Relaxed crystal structures

Mg3Rh3Bi (R-3m), relaxed in r2SCAN:
{"group": "R-3m", "cell": {"a": 8.907, "c": 5.408}, "sites": [["Mg", "9d", 0.5, 0, 0.5], ["Rh", "9e", 0.5, 0, 0], ["Bi", "3b", 0, 0, 0.5]]}

MgRhGe2 (Cmcm), relaxed in r2SCAN:
{"group": "Cmcm", "cell": {"a": 3.789, "b": 9.224, "c": 7.572}, "sites": [["Mg", "4c", 0, 0.0702, 0.25], ["Rh", "4c", 0, 0.7861, 0.25], ["Ge", "8f", 0, 0.3582, 0.0415]]}

Mg3Rh5B2 (P4/mbm), relaxed in r2SCAN:
{"group": "P4/mbm", "cell": {"a": 9.424, "c": 2.929}, "sites": [["Mg", "2a", 0, 0, 0], ["Mg", "4g", 0.1769, 0.6769, 0], ["Rh", "2c", 0, 0.5, 0.5], ["Rh", "8j", 0.0712, 0.2202, 0.5], ["B", "4g", 0.3744, 0.8744, 0]]}

Mg4Rh7P6 (Im-3m), relaxed in r2SCAN:
{"group": "Im-3m", "cell": {"a": 7.849}, "sites": [["Mg", "8c", 0.25, 0.25, 0.25], ["Rh", "2a", 0, 0, 0], ["Rh", "12d", 0.25, 0, 0.5], ["P", "12e", 0.3198, 0, 0]]}

Mg3Rh4Pb (R-3m), relaxed in r2SCAN:
{"group": "R-3m", "cell": {"a": 4.447, "c": 21.826}, "sites": [["Mg", "3a", 0, 0, 0], ["Mg", "6c", 0, 0, 0.254], ["Rh", "6c", 0, 0, 0.1245], ["Rh", "6c", 0, 0, 0.3751], ["Pb", "3b", 0, 0, 0.5]]}

Mg4Rh3Ag (R-3m), relaxed in r2SCAN:
{"group": "R-3m", "cell": {"a": 4.43, "c": 21.624}, "sites": [["Mg", "6c", 0, 0, 0.121], ["Mg", "6c", 0, 0, 0.3712], ["Rh", "3a", 0, 0, 0], ["Rh", "6c", 0, 0, 0.2473], ["Ag", "3b", 0, 0, 0.5]]}

Mg3Rh3Ge (R-3m), relaxed in r2SCAN:
{"group": "R-3m", "cell": {"a": 8.457, "c": 5.41}, "sites": [["Mg", "9d", 0.5, 0, 0.5], ["Rh", "9e", 0.5, 0, 0], ["Ge", "3b", 0, 0, 0.5]]}
